Relaxed crystal structures

Ca2FeGaO5 (Ima2), relaxed in r2SCAN+rVV10:
{"group": "Ima2", "cell": {"a": 14.569, "b": 5.608, "c": 5.359}, "sites": [["Ca", "8c", 0.1078, 0.0282, 0.488], ["Fe", "4a", 0, 0, 0.0005], ["Ga", "4b", 0.25, 0.9305, 0.9581], ["O", "8c", 0.9849, 0.255, 0.2492], ["O", "8c", 0.1425, 0.075, 0.0385], ["O", "4b", 0.25, 0.8735, 0.609]]}

FeGaO3 (R3c), relaxed in r2SCAN+rVV10:
{"group": "R3c", "cell": {"a": 5.009, "c": 13.506}, "sites": [["Ga", "6a", 0, 0, 0.358], ["Fe", "6a", 0, 0, 0.1471], ["O", "18b", 0.3065, 0.0054, 0.2544]]}

BaFeGaO4 (C2), relaxed in r2SCAN+rVV10:
{"group": "C2", "cell": {"a": 9.337, "b": 5.274, "c": 8.977, "beta": 92.51}, "sites": [["Ba", "4c", 0.9861, 0.05, 0.2584], ["Fe", "4c", 0.665, 0.0098, 0.0524], ["Ga", "4c", 0.6666, 0.0714, 0.4453], ["O", "4c", 0.6645, 0.1472, 0.2447], ["O", "4c", 0.8138, 0.7804, 0.073], ["O", "2a", 0, 0.327, 0], ["O", "4c", 0.8296, 0.2278, 0.5226], ["O", "2b", 0, 0.7212, 0.5]]}

K2FeGaO4 (P1), relaxed in r2SCAN+rVV10:
{"group": "P1", "cell": {"a": 5.553, "b": 5.54, "c": 9.781, "alpha": 71.47, "beta": 72.26, "gamma": 59.75}, "sites": [["K", "1a", 0.313, 0.263, 0.25], ["K", "1a", 0.6862, 0.6181, 0.1321], ["K", "1a", 0.7617, 0.8052, 0.7566], ["K", "1a", 0.1406, 0.173, 0.6342], ["Fe", "1a", 0.0532, 0.0216, 0.0059], ["Fe", "1a", 0.4357, 0.3868, 0.8778], ["Ga", "1a", 0.5294, 0.546, 0.5008], ["Ga", "1a", 0.8959, 0.9227, 0.3836], ["O", "1a", 0.1536, 0.3006, 0.8793], ["O", "1a", 0.7244, 0.07, 0.9663], ["O", "1a", 0.3288, 0.6622, 0.9803], ["O", "1a", 1.0357, 0.0511, 0.1942], ["O", "1a", 0.7899, 0.6637, 0.3711], ["O", "1a", 0.5755, 0.2253, 0.4542], ["O", "1a", 0.1527, 0.8048, 0.5016], ["O", "1a", 0.591, 0.4964, 0.6842]]}

Cs2CoGaO4 (P1), relaxed in r2SCAN+rVV10:
{"group": "P1", "cell": {"a": 5.811, "b": 5.811, "c": 10.07, "alpha": 74.73, "beta": 73.44, "gamma": 60.55}, "sites": [["Cs", "1a", 0, 0, 0], ["Cs", "1a", 0.0819, 0.1279, 0.6315], ["Cs", "1a", 0.4619, 0.5058, 0.503], ["Cs", "1a", 0.6234, 0.6248, 0.1229], ["Co", "1a", 0.3484, 0.3783, 0.8775], ["Co", "1a", 0.7218, 0.7588, 0.7496], ["Ga", "1a", 0.2327, 0.2498, 0.2539], ["Ga", "1a", 0.8578, 0.8761, 0.375], ["O", "1a", 0.0425, 0.5191, 0.8051], ["O", "1a", 0.1265, 0.9824, 0.3029], ["O", "1a", 0.2327, 0.3975, 0.0679], ["O", "1a", 0.5173, 0.5867, 0.7831], ["O", "1a", 0.5846, 0.0982, 0.2761], ["O", "1a", 0.588, 0.036, 0.8501], ["O", "1a", 0.729, 0.9111, 0.562], ["O", "1a", 0.9982, 0.5191, 0.3604]]}

LiGaTc2O6 (R3), relaxed in r2SCAN+rVV10:
{"group": "R3", "cell": {"a": 5.079, "c": 13.747}, "sites": [["Li", "3a", 0, 0, 0.374], ["Ga", "3a", 0, 0, 0.8601], ["Tc", "3a", 0, 0, 0.1588], ["Tc", "3a", 0, 0, 0.6584], ["O", "9b", 0.3179, 0.9951, 0.2478], ["O", "9b", 0.0219, 0.7109, 0.753]]}

Sr2MnGaO5 (Ima2), relaxed in r2SCAN+rVV10:
{"group": "Ima2", "cell": {"a": 16.367, "b": 5.442, "c": 5.314}, "sites": [["Sr", "8c", 0.1119, 0.012, 0.497], ["Mn", "4a", 0, 0, -0.0007], ["Ga", "4b", 0.25, 0.9309, 0.9552], ["O", "8c", 0.9957, 0.2514, 0.2484], ["O", "8c", 0.1453, 0.0389, 0.0153], ["O", "4b", 0.25, 0.8825, 0.6037]]}
